Relaxed structures from a DFT study of interstitial H in amorphous InGaZnO4 of low density (4.75 g/cm³)

They can include metastable forms and reference structures, such as a clean host or a free molecule. Learned potentials proposed many of the starting structures, and made any amorphous part.

A periodic cell (Ga24HIn24O96Zn24, charge +1), relaxed in HSE06:
169
Lattice="13.9776 0 0 0 13.9776 0 0 0 13.9776" pbc="T T T"
In 5.886 4.068 0.015
O 13.217 10.277 0.144
O 2.063 1.416 0.195
In 0.585 4.468 0.212
O 10.498 12.681 0.192
O 13.128 0.429 0.293
O 12.851 3.095 0.257
Zn 3.841 0.558 0.36
O 2.362 5.752 0.504
O 10.708 5.213 0.659
O 10.178 9.674 0.732
Ga 10.64 7.858 0.844
Ga 8.922 5.589 0.909
O 8.808 7.41 0.909
In 11.606 11.056 1.144
O 7.543 11.496 1.158
In 5.239 7.468 1.358
O 6.28 9.193 1.51
In 8.318 9.466 1.499
Ga 12.833 1.773 1.605
Zn 10.62 3.515 1.581
O 3.37 8.319 1.707
In 0.832 12.117 1.67
Ga 2.031 7.026 1.757
O 0.297 7.663 1.797
O 4.238 11.423 1.908
O 4.663 0.717 2.011
O 5.788 3.62 2.038
Ga 5.993 10.989 2.055
O 0.271 4.76 2.229
Zn 1.832 1.36 2.261
O 1.377 10.244 2.26
O 12.849 12.401 2.254
O 2.077 13.476 2.447
O 2.874 2.982 2.547
O 11.319 7.312 2.476
Ga 3.153 10.013 2.516
O 8.722 4.802 2.614
Ga 4.646 2.384 2.826
O 11.494 2.351 2.763
O 0.098 1.817 2.878
Zn 3.864 13.175 3.025
In 13.046 6.269 3.076
O 5.56 6.393 3.095
O 12.005 10.009 3.077
Zn 6.829 4.718 3.248
Ga 1.764 4.233 3.29
O 2.373 6.089 3.324
Zn 0.024 9.273 3.357
O 8.957 9.587 3.482
O 6.248 10.919 3.902
Ga 12.578 11.604 3.898
Ga 4.029 6.016 4.137
In 10.809 8.608 4.083
In 9.945 5.072 4.306
O 3.533 9.909 4.282
O 12.032 4.925 4.394
O 5.149 2.151 4.545
In 13.018 2.69 4.523
O 13.344 7.752 4.56
Ga 7.726 10.201 4.691
O 0.035 10.884 4.704
O 11.233 12.452 4.735
O 0.82 3.796 4.792
O 3.575 4.45 4.944
O 4.165 13.073 4.889
O 9.874 6.971 5.03
Zn 6.304 7.114 5.141
O 6.644 5.14 5.176
In 4.698 11.196 5.407
O 4.436 7.098 5.52
Zn 5.2 3.693 5.642
O 9.102 3.708 5.58
Zn 3.328 8.566 5.62
Zn 11.819 13.913 5.65
Zn 4.963 0.615 5.695
O 7.271 8.674 5.683
O 8.298 11.612 5.747
O 13.271 1.025 5.842
Zn 10.181 11.414 5.924
Zn 2.01 4.473 6.084
O 10.454 9.473 6.055
O 6.836 0.492 6.272
O 11.853 3.141 6.395
Zn 0.437 10.473 6.439
Zn 12.305 4.991 6.451
In 13.952 7.536 6.559
In 8.978 7.988 6.604
O 1.665 8.695 6.553
Zn 9.994 2.424 6.651
Ga 7.365 12.798 6.793
In 7.676 4.436 6.909
O 0.24 5.527 6.959
O 10.674 0.646 7.148
O 4.066 9.793 7.076
O 5.86 11.802 7.093
O 5.886 3.511 7.511
O 13.147 9.179 7.509
O 8.423 6.191 7.605
O 4.489 1.305 7.682
In 12.597 1.7 7.803
O 10.74 11.783 7.767
O 2.599 4.422 7.9
O 1.418 11.069 7.958
In 6.764 1.467 8.096
O 11.598 5.803 8.084
Ga 2.544 9.524 8.119
O 8.508 2.779 8.2
In 11.231 9.74 8.156
Zn 3.987 3.194 8.259
O 8.149 13.469 8.338
Zn 4.925 10.987 8.424
Ga 9.963 13.35 8.354
Ga 0.885 4.541 8.499
O 9.892 8.182 8.527
O 0.265 2.787 8.62
Ga 9.917 6.319 8.69
O 13.361 0.152 9.074
O 11.296 2.732 9.301
Ga 4.103 0.745 9.404
O 1.591 8.623 9.41
Zn 0.043 9.793 9.373
O 2.624 13.642 9.366
Ga 2.135 11.905 9.479
O 3.547 10.728 9.613
In 1.113 1.175 9.684
Ga 9.534 3.211 9.697
In 12.073 4.6 9.815
O 12.266 10.451 9.806
O 0.041 5.338 9.893
O 5.873 0.802 9.963
O 3.122 2.239 9.992
O 9.823 5.031 9.988
In 12.51 12.49 10.036
O 10.58 13.53 10.072
O 0.666 11.585 10.499
H 11.758 1.013 11.218
O 8.883 2.348 11.196
Zn 2.088 8.181 11.175
Zn 9.36 0.37 11.278
Zn 0.987 5.544 11.536
O 2.741 6.48 11.63
O 1.085 1.084 11.708
O 11.794 4.29 11.857
In 6.267 0.761 12.014
O 11.427 1.113 12.126
O 12.683 12.518 12.11
In 2.835 2.377 12.19
O 1.455 3.896 12.446
O 0.962 9.107 12.389
O 7.996 13.647 12.433
O 4.287 0.718 12.514
In 0.278 11.089 12.487
O 4.201 3.89 12.808
Ga 11.597 2.853 12.908
Ga 8.516 3.01 12.937
Ga 3.515 5.606 13.035
Zn 11.846 5.777 13.083
O 13.823 6.132 13.102
O 6.838 2.338 13.182
Ga 0.836 0.324 13.326
Ga 11.811 13.56 13.278
O 11.673 7.669 13.369
O 1.251 12.533 13.638
O 7.93 4.657 13.653
O 5.167 6.139 13.824
In 13.669 8.203 13.76
O 10.032 2.574 13.872
Zn 8.541 12.633 13.974

A periodic cell (Ga24HIn24O96Zn24, charge -1), relaxed in r2SCAN:
169
Lattice="13.9776 0 0 0 13.9776 0 0 0 13.9776" pbc="T T T"
O 10.008 2.579 0.137
In 5.883 4.105 0.054
O 2.185 1.329 0.166
In 0.558 4.394 0.224
O 13.211 10.211 0.178
O 13.266 0.339 0.333
Zn 4.035 0.579 0.329
O 12.818 3.037 0.342
O 10.538 12.674 0.274
O 2.327 5.731 0.482
O 10.173 9.692 0.649
O 10.768 5.217 0.799
Ga 10.621 7.879 0.793
O 8.803 7.402 0.953
Ga 8.974 5.574 1.082
O 7.536 11.55 1.102
In 11.615 11.061 1.175
In 5.253 7.477 1.345
O 6.278 9.223 1.444
In 8.329 9.502 1.476
Ga 12.932 1.653 1.629
Zn 10.853 3.522 1.696
Ga 2.025 7.004 1.748
O 3.364 8.308 1.679
In 0.845 12.114 1.695
O 0.298 7.65 1.804
O 4.214 11.42 1.895
Ga 5.987 11.018 2.005
O 4.673 0.716 2.052
O 5.803 3.643 2.09
Zn 1.96 1.335 2.197
O 0.273 4.767 2.234
O 1.354 10.219 2.296
O 12.873 12.457 2.272
O 11.36 7.419 2.411
O 2.916 3.015 2.502
Ga 3.139 9.994 2.51
O 2.076 13.461 2.533
O 0.261 1.889 2.822
O 11.6 2.208 2.821
O 8.726 4.806 2.764
Ga 4.66 2.403 2.861
Zn 3.871 13.153 3.049
In 13.021 6.302 3.05
O 5.59 6.413 3.098
O 12.015 10.077 3.09
Ga 1.751 4.202 3.285
Zn 6.842 4.748 3.292
O 2.385 6.073 3.313
Zn 13.97 9.307 3.422
O 8.968 9.664 3.452
O 6.216 10.911 3.857
Ga 12.568 11.693 3.926
Ga 4.041 6.028 4.127
In 10.842 8.629 4.076
O 12.034 4.914 4.293
O 3.499 9.852 4.277
In 13.091 2.612 4.483
In 9.954 5.076 4.466
O 5.119 2.141 4.586
O 13.21 7.809 4.584
O 11.098 12.495 4.591
Ga 7.709 10.222 4.655
O 0.02 10.949 4.731
O 0.872 3.776 4.82
O 9.708 7.053 4.895
O 4.183 13.038 4.907
O 3.613 4.473 4.967
Zn 6.315 7.14 5.136
O 6.685 5.166 5.222
In 4.679 11.128 5.407
Zn 11.516 0.047 5.527
O 4.431 7.149 5.487
Zn 3.169 8.506 5.607
Zn 4.93 0.598 5.739
O 13.212 0.817 5.661
Zn 5.225 3.701 5.666
O 7.228 8.726 5.687
O 8.251 11.629 5.723
Zn 10.148 11.442 5.847
O 9.316 3.756 5.89
O 10.453 9.519 6.017
Zn 2.041 4.612 6.091
O 6.807 0.482 6.255
O 12.107 3.119 6.336
Zn 12.484 4.942 6.331
Zn 0.391 10.489 6.463
In 8.98 8.053 6.582
O 1.519 8.622 6.556
In 13.644 7.527 6.69
Ga 7.327 12.792 6.798
In 7.714 4.481 6.988
O 0.38 5.521 6.962
O 10.63 0.689 7.111
O 3.987 9.73 7.051
O 5.84 11.743 7.108
Zn 10.249 2.686 7.253
O 11.795 6.399 7.391
O 5.899 3.508 7.501
O 8.591 6.231 7.597
O 13.108 9.34 7.554
O 4.502 1.276 7.689
In 12.799 1.521 7.652
O 10.657 11.841 7.681
O 2.662 4.431 7.933
O 1.446 11.062 7.96
In 6.861 1.484 8.087
Ga 2.451 9.443 8.092
Zn 3.99 3.143 8.214
In 11.192 9.882 8.183
Ga 9.95 13.42 8.333
O 8.12 13.507 8.32
O 8.462 2.918 8.422
Ga 10.266 6.444 8.443
Zn 4.861 10.921 8.4
O 0.44 2.649 8.526
Ga 0.908 4.449 8.47
O 9.919 8.284 8.531
O 11.416 2.54 8.932
O 13.546 13.975 8.962
Ga 4.202 0.718 9.436
O 1.468 8.59 9.405
Zn 13.972 9.886 9.409
O 2.769 13.549 9.412
Ga 2.188 11.833 9.509
O 3.551 10.588 9.633
In 1.219 1.073 9.673
O 10.244 5.096 9.685
O 13.919 5.128 9.881
O 12.229 10.565 9.863
O 5.967 0.852 9.967
O 3.179 2.191 10.013
Ga 8.758 3.9 10.022
In 12.099 4.1 9.968
O 10.561 13.509 10.042
In 12.491 12.616 10.134
H 7.528 4.784 10.376
O 0.726 11.544 10.545
Zn 1.985 8.086 11.137
Zn 9.686 0.678 11.311
O 9.034 2.617 11.363
Zn 0.916 5.442 11.511
O 2.668 6.391 11.58
O 1.169 0.984 11.704
In 6.428 0.796 12.004
O 11.707 4.142 11.982
In 2.876 2.326 12.191
O 12.735 12.478 12.194
O 11.394 1.025 12.261
O 1.427 3.814 12.444
O 0.947 9.023 12.405
O 8.206 13.799 12.43
O 4.419 0.693 12.489
In 0.284 11.025 12.517
O 4.193 3.872 12.832
Ga 11.525 2.667 13.019
Ga 3.472 5.578 13.017
Ga 8.546 3.038 13.134
Zn 11.809 5.683 13.118
O 13.784 6.05 13.086
Ga 0.928 0.222 13.32
O 6.846 2.365 13.272
O 11.631 7.592 13.311
Ga 11.832 13.579 13.314
O 1.35 12.436 13.658
O 7.943 4.699 13.808
O 5.126 6.151 13.797
In 13.627 8.133 13.767
Zn 8.61 12.704 13.949

A periodic cell (Ga24HIn24O96Zn24, charge -1), relaxed in HSE06:
169
Lattice="13.9776 0 0 0 13.9776 0 0 0 13.9776" pbc="T T T"
In 5.877 4.103 0.05
O 9.988 2.596 0.132
O 13.183 10.193 0.139
O 2.192 1.305 0.166
In 0.54 4.429 0.211
O 13.262 0.358 0.335
Zn 4.029 0.546 0.33
O 12.813 3.053 0.324
O 10.549 12.652 0.267
O 2.317 5.747 0.462
O 10.166 9.688 0.668
O 10.756 5.222 0.791
Ga 10.623 7.879 0.792
O 8.807 7.405 0.946
Ga 8.968 5.58 1.072
O 7.519 11.531 1.094
In 11.626 11.042 1.167
In 5.238 7.472 1.339
O 6.271 9.207 1.421
In 8.315 9.495 1.456
Ga 12.935 1.688 1.616
Zn 10.82 3.518 1.7
Ga 2.018 6.999 1.743
O 3.361 8.302 1.708
In 0.861 12.121 1.722
O 0.293 7.635 1.769
O 4.208 11.404 1.901
Ga 5.977 10.993 2.002
O 4.676 0.712 2.052
O 5.811 3.63 2.075
Zn 1.965 1.334 2.197
O 0.27 4.784 2.218
O 1.345 10.224 2.311
O 12.883 12.421 2.262
O 11.361 7.433 2.414
O 2.925 3.011 2.517
Ga 3.128 9.99 2.527
O 2.081 13.461 2.556
O 0.264 1.901 2.807
O 11.616 2.221 2.82
O 8.738 4.812 2.759
Ga 4.67 2.397 2.857
In 13.021 6.318 3.05
O 5.582 6.395 3.071
O 11.994 10.076 3.098
Zn 3.879 13.154 3.061
Ga 1.739 4.198 3.263
Zn 6.846 4.749 3.281
O 2.394 6.053 3.292
O 8.924 9.653 3.434
Zn 13.963 9.318 3.456
O 6.189 10.881 3.854
Ga 12.555 11.688 3.924
In 10.781 8.647 4.043
Ga 4.045 6.022 4.108
O 12.011 4.954 4.28
O 3.467 9.888 4.3
In 13.124 2.572 4.489
In 9.949 5.097 4.468
O 5.132 2.149 4.581
O 13.284 7.784 4.583
O 11.104 12.501 4.603
Ga 7.688 10.22 4.656
O 0.875 3.772 4.804
O 13.97 10.953 4.753
O 9.697 7.065 4.891
O 4.192 13.04 4.922
O 3.631 4.488 4.98
O 6.698 5.17 5.221
Zn 6.309 7.138 5.162
O 4.424 7.167 5.447
In 4.672 11.137 5.418
Zn 11.512 0.052 5.542
Zn 3.168 8.52 5.616
Zn 4.926 0.615 5.747
O 13.222 0.799 5.676
Zn 5.241 3.708 5.665
O 7.24 8.725 5.699
O 8.232 11.648 5.689
Zn 10.125 11.443 5.839
O 9.325 3.787 5.897
O 10.443 9.52 5.991
Zn 2.048 4.606 6.082
O 6.797 0.483 6.281
O 12.126 3.103 6.301
Zn 12.491 4.935 6.295
Zn 0.396 10.478 6.478
In 8.989 8.061 6.579
O 1.521 8.615 6.581
In 13.651 7.515 6.688
Ga 7.32 12.79 6.8
In 7.722 4.49 6.992
O 0.376 5.511 6.96
O 10.64 0.684 7.131
O 3.987 9.721 7.07
O 5.85 11.719 7.104
Zn 10.263 2.685 7.237
O 11.799 6.381 7.389
O 5.916 3.519 7.503
O 8.595 6.242 7.59
O 13.104 9.319 7.557
O 4.505 1.298 7.708
In 12.82 1.527 7.651
O 10.616 11.821 7.68
O 2.658 4.431 7.932
O 1.455 11.055 7.986
In 6.856 1.493 8.094
Ga 2.455 9.435 8.105
Zn 4.001 3.165 8.248
In 11.201 9.889 8.177
Ga 9.945 13.41 8.338
O 8.12 13.502 8.314
O 8.457 2.923 8.42
Ga 10.271 6.451 8.432
Zn 4.903 10.871 8.414
O 0.487 2.612 8.492
Ga 0.905 4.423 8.454
O 9.935 8.293 8.512
O 11.456 2.583 8.899
O 13.534 0.011 8.991
Ga 4.2 0.724 9.443
O 1.488 8.601 9.429
Zn 0.013 9.907 9.406
O 2.772 13.55 9.421
Ga 2.215 11.825 9.533
In 1.223 1.06 9.684
O 10.235 5.114 9.685
O 3.584 10.599 9.657
O 12.241 10.597 9.835
O 13.922 5.079 9.874
O 5.968 0.853 9.969
O 3.184 2.187 10.037
Ga 8.753 3.906 10.017
In 12.079 4.127 9.972
O 10.557 13.508 10.044
In 12.482 12.631 10.15
H 7.517 4.796 10.36
O 0.758 11.53 10.571
Zn 2.021 8.108 11.161
Zn 9.67 0.664 11.328
O 9.034 2.631 11.359
Zn 0.93 5.422 11.497
O 2.674 6.388 11.575
O 1.175 0.987 11.711
In 6.42 0.796 12.002
O 11.689 4.137 11.975
In 2.877 2.321 12.205
O 12.761 12.499 12.195
O 11.366 1.02 12.292
O 0.973 9.031 12.435
O 8.18 13.789 12.432
O 4.428 0.687 12.494
O 1.442 3.813 12.469
In 0.297 11.026 12.531
O 4.193 3.867 12.837
Ga 11.507 2.672 13.019
Ga 3.47 5.571 13.01
Ga 8.534 3.056 13.121
Zn 11.793 5.686 13.108
O 13.771 6.051 13.054
O 6.84 2.38 13.24
Ga 0.921 0.22 13.323
O 11.632 7.597 13.314
Ga 11.84 13.575 13.325
In 13.627 8.128 13.749
O 1.331 12.436 13.685
O 7.928 4.705 13.81
O 5.116 6.148 13.799
Zn 8.613 12.691 13.95

A periodic cell (Ga24HIn24O96Zn24, charge -1), relaxed in r2SCAN:
169
Lattice="13.9776 0 0 0 13.9776 0 0 0 13.9776" pbc="T T T"
Zn 8.595 12.596 0.1
O 2.211 1.286 0.205
O 12.731 3.026 0.249
In 0.52 4.361 0.221
O 13.21 10.144 0.153
O 13.247 0.364 0.296
Zn 4.126 0.637 0.33
O 10.55 12.64 0.282
O 2.289 5.723 0.506
O 10.174 9.656 0.682
O 10.731 5.275 0.753
Ga 10.621 7.834 0.798
O 8.791 7.408 0.974
Ga 8.928 5.581 1.052
In 11.637 11.024 1.137
In 5.215 7.447 1.335
O 7.553 11.487 1.252
O 6.246 9.187 1.445
Zn 10.758 3.489 1.47
In 8.313 9.45 1.49
Ga 12.881 1.688 1.581
O 3.34 8.304 1.732
Ga 1.981 7.018 1.75
O 0.245 7.636 1.787
In 0.895 12.16 1.764
O 4.203 11.437 1.924
O 5.804 3.611 1.997
Ga 5.957 10.967 2.04
O 4.688 0.735 2.076
Zn 1.913 1.335 2.224
O 0.22 4.711 2.243
O 12.889 12.427 2.234
O 1.348 10.222 2.26
O 11.327 7.363 2.442
O 2.897 2.997 2.534
Ga 3.127 10.008 2.529
O 11.511 2.28 2.721
O 8.673 4.802 2.726
O 2.072 13.486 2.696
O 0.183 1.9 2.804
Ga 4.668 2.423 2.866
In 12.978 6.231 3.049
O 5.507 6.368 3.084
O 11.992 10.064 3.087
Zn 3.907 13.209 3.099
Ga 1.74 4.201 3.303
Zn 6.772 4.702 3.259
O 2.293 6.096 3.332
Zn 13.933 9.292 3.311
O 8.943 9.532 3.474
O 6.181 10.825 3.884
Ga 12.552 11.7 3.895
Ga 3.963 6.03 4.12
In 10.834 8.591 4.075
O 3.447 9.972 4.311
In 12.963 2.713 4.44
O 11.963 4.867 4.394
In 9.827 5.006 4.461
O 13.261 7.77 4.515
O 11.086 12.555 4.52
O 5.263 2.236 4.569
Ga 7.691 10.157 4.647
O 13.969 10.935 4.702
O 0.798 3.77 4.814
O 3.515 4.443 4.898
O 4.373 13.161 4.933
O 9.908 6.957 5.08
Zn 6.308 7.077 5.122
O 6.777 5.18 5.166
In 4.694 11.215 5.415
O 4.427 7.101 5.498
Zn 11.45 0.04 5.577
O 13.123 0.893 5.568
Zn 3.335 8.576 5.604
O 8.279 11.632 5.597
Zn 5.163 3.771 5.688
O 7.22 8.668 5.679
Zn 10.164 11.415 5.73
Zn 5.004 0.771 5.855
O 9.215 3.811 5.995
O 10.44 9.509 5.975
Zn 1.988 4.441 6.105
Zn 12.24 5.017 6.44
Zn 0.423 10.512 6.423
O 12.022 3.129 6.499
In 13.941 7.552 6.494
O 1.662 8.712 6.513
O 6.824 0.488 6.571
In 8.952 8.018 6.587
Ga 7.384 12.73 6.75
O 0.141 5.553 6.938
In 7.564 4.516 7.108
O 4.049 9.799 7.068
O 5.933 11.679 7.093
O 10.716 0.742 7.276
Zn 10.179 2.792 7.326
O 4.198 1.518 7.512
O 5.581 4.071 7.515
O 13.167 9.192 7.458
O 10.968 11.864 7.459
In 12.823 1.503 7.577
O 8.41 6.302 7.804
O 2.466 4.499 7.929
O 1.38 11.056 7.976
O 11.465 5.754 8.078
Ga 2.529 9.524 8.105
In 11.293 9.88 8.052
Zn 3.961 3.353 8.271
O 8.338 13.136 8.287
Ga 10.157 13.257 8.339
Zn 4.905 11.018 8.426
In 7.291 1.063 8.531
O 8.191 2.99 8.476
Ga 0.743 4.565 8.48
O 9.887 8.417 8.461
O 0.171 2.782 8.652
Ga 9.976 6.601 8.744
O 13.501 0.089 8.984
Ga 4.077 0.797 9.184
O 2.609 13.658 9.235
O 10.734 2.985 9.278
O 1.575 8.582 9.375
Zn 0.055 9.774 9.368
Ga 2.137 11.936 9.467
O 3.531 10.723 9.591
In 1.153 1.219 9.704
O 5.744 0.494 9.85
In 11.919 4.583 9.849
O 12.327 10.487 9.757
O 13.889 5.327 9.904
O 3.127 2.254 9.984
O 10.683 13.178 10.064
Ga 9.068 2.991 10.189
In 12.669 12.518 10.156
O 8.326 1.262 10.444
O 10.297 6.071 10.482
O 0.739 11.577 10.572
H 9.565 5.691 10.982
Zn 1.997 8.03 11.122
Zn 9.573 0.062 11.379
Zn 0.908 5.377 11.529
O 2.654 6.346 11.593
O 1.227 0.922 11.712
In 6.541 0.799 11.835
O 11.792 4.137 11.868
O 11.236 0.931 12.213
In 2.92 2.294 12.188
O 12.771 12.435 12.234
O 0.952 8.995 12.367
O 4.537 0.807 12.521
O 1.408 3.749 12.459
O 8.075 13.504 12.534
Ga 8.582 3.44 12.649
In 0.343 11.003 12.566
Ga 11.501 2.63 12.838
O 4.161 3.869 12.846
O 6.954 2.563 12.856
Ga 3.45 5.565 13.049
Zn 11.78 5.658 13.054
O 13.765 6.016 13.09
Ga 0.946 0.212 13.345
O 11.615 7.571 13.303
Ga 11.829 13.556 13.302
O 7.888 4.87 13.706
In 13.614 8.09 13.721
O 1.368 12.429 13.715
O 9.903 2.776 13.788
O 5.102 6.146 13.777
In 5.918 4.066 13.936

A periodic cell (Ga24HIn24O96Zn24, charge -1), relaxed in HSE06:
169
Lattice="13.9776 0 0 0 13.9776 0 0 0 13.9776" pbc="T T T"
O 13.194 10.143 0.122
Zn 8.599 12.596 0.096
O 2.212 1.268 0.204
O 12.72 3.046 0.231
In 0.498 4.399 0.202
O 13.241 0.385 0.303
Zn 4.111 0.61 0.334
O 10.564 12.621 0.272
O 2.272 5.744 0.48
O 10.175 9.649 0.71
O 10.714 5.285 0.752
Ga 10.625 7.829 0.812
Ga 8.918 5.588 1.049
O 8.796 7.412 0.984
In 11.644 11.01 1.131
O 7.542 11.474 1.238
In 5.203 7.45 1.324
O 6.243 9.179 1.432
Zn 10.716 3.486 1.473
In 8.303 9.45 1.47
Ga 12.883 1.729 1.568
Ga 1.976 7.018 1.742
O 0.246 7.634 1.762
O 3.34 8.302 1.752
In 0.904 12.158 1.775
O 4.204 11.425 1.931
O 5.807 3.596 1.991
Ga 5.954 10.955 2.039
O 4.684 0.728 2.081
Zn 1.909 1.336 2.224
O 0.214 4.74 2.221
O 12.899 12.393 2.228
O 1.351 10.23 2.279
O 11.338 7.367 2.457
Ga 3.127 10.007 2.546
O 2.904 2.99 2.552
O 11.519 2.297 2.719
O 8.696 4.795 2.726
O 2.064 13.486 2.703
O 0.187 1.951 2.784
Ga 4.676 2.414 2.872
O 5.512 6.352 3.048
In 12.985 6.242 3.066
O 11.982 10.056 3.093
Zn 3.9 13.213 3.117
Zn 6.785 4.698 3.246
Ga 1.726 4.198 3.271
O 2.313 6.072 3.299
Zn 13.934 9.295 3.333
O 8.909 9.536 3.455
O 6.172 10.82 3.884
Ga 12.547 11.689 3.891
In 10.776 8.608 4.044
Ga 3.977 6.02 4.088
O 3.448 9.988 4.326
In 12.973 2.734 4.434
O 11.953 4.875 4.4
In 9.826 5.015 4.47
O 13.348 7.741 4.516
O 11.095 12.55 4.527
O 5.272 2.231 4.572
Ga 7.679 10.16 4.649
O 13.953 10.936 4.719
O 0.799 3.799 4.797
O 3.549 4.452 4.895
O 4.358 13.152 4.955
O 9.886 6.968 5.059
Zn 6.309 7.071 5.137
O 6.797 5.179 5.161
O 4.428 7.114 5.447
In 4.698 11.219 5.425
Zn 11.442 0.067 5.542
O 13.123 0.907 5.531
Zn 3.343 8.585 5.615
O 8.274 11.639 5.585
Zn 5.191 3.781 5.68
O 7.238 8.665 5.679
Zn 10.157 11.412 5.731
Zn 5.002 0.773 5.867
O 9.232 3.836 6.016
O 10.439 9.501 5.955
Zn 2.023 4.426 6.082
Zn 0.439 10.504 6.433
O 12.045 3.116 6.509
Zn 12.235 5.007 6.464
In 13.971 7.548 6.498
O 1.675 8.707 6.537
O 6.817 0.472 6.595
In 8.963 8.021 6.58
Ga 7.387 12.721 6.758
O 0.119 5.56 6.956
In 7.572 4.521 7.119
O 4.061 9.787 7.085
O 5.946 11.658 7.094
O 10.749 0.728 7.273
Zn 10.202 2.789 7.33
O 4.203 1.527 7.536
In 12.865 1.471 7.543
O 5.593 4.093 7.512
O 13.17 9.175 7.454
O 10.945 11.838 7.465
O 8.401 6.318 7.799
O 2.459 4.491 7.914
In 11.306 9.873 8.046
O 1.401 11.052 7.988
O 11.434 5.756 8.1
Ga 2.544 9.521 8.123
Zn 3.973 3.369 8.277
O 8.354 13.145 8.279
Ga 10.172 13.251 8.337
O 9.891 8.428 8.445
Zn 4.948 10.966 8.443
In 7.288 1.051 8.543
O 8.164 2.979 8.475
Ga 0.735 4.521 8.455
O 0.235 2.718 8.586
Ga 9.952 6.617 8.754
O 13.508 0.073 8.983
Ga 4.078 0.805 9.203
O 10.704 3.014 9.283
O 2.623 13.648 9.258
O 1.592 8.589 9.393
Zn 0.07 9.784 9.362
Ga 2.157 11.925 9.484
O 3.553 10.719 9.604
In 1.161 1.193 9.71
O 12.337 10.498 9.737
O 5.747 0.5 9.861
In 11.878 4.603 9.861
O 13.874 5.233 9.896
O 3.125 2.245 10.007
O 10.693 13.181 10.061
Ga 9.041 2.998 10.182
In 12.672 12.516 10.16
O 8.319 1.268 10.449
O 10.241 6.086 10.492
O 0.752 11.568 10.581
H 9.507 5.694 10.974
Zn 2.027 8.055 11.145
Zn 9.565 0.062 11.373
Zn 0.915 5.362 11.509
O 2.653 6.345 11.583
O 1.217 0.938 11.719
In 6.537 0.803 11.845
O 11.746 4.146 11.865
O 11.213 0.935 12.242
In 2.919 2.293 12.198
O 12.798 12.464 12.229
O 0.973 9.009 12.393
O 4.543 0.811 12.53
O 1.422 3.756 12.483
O 8.056 13.499 12.53
In 0.35 11.01 12.571
Ga 8.556 3.454 12.65
Ga 11.474 2.642 12.84
O 4.16 3.869 12.85
O 6.938 2.57 12.857
Ga 3.442 5.561 13.038
Zn 11.764 5.669 13.055
O 13.752 6.027 13.054
Ga 0.935 0.215 13.345
O 11.621 7.584 13.321
Ga 11.835 13.56 13.307
O 7.865 4.876 13.717
In 13.617 8.095 13.711
O 1.35 12.433 13.729
O 9.879 2.79 13.787
O 5.086 6.149 13.778
In 5.904 4.065 13.94
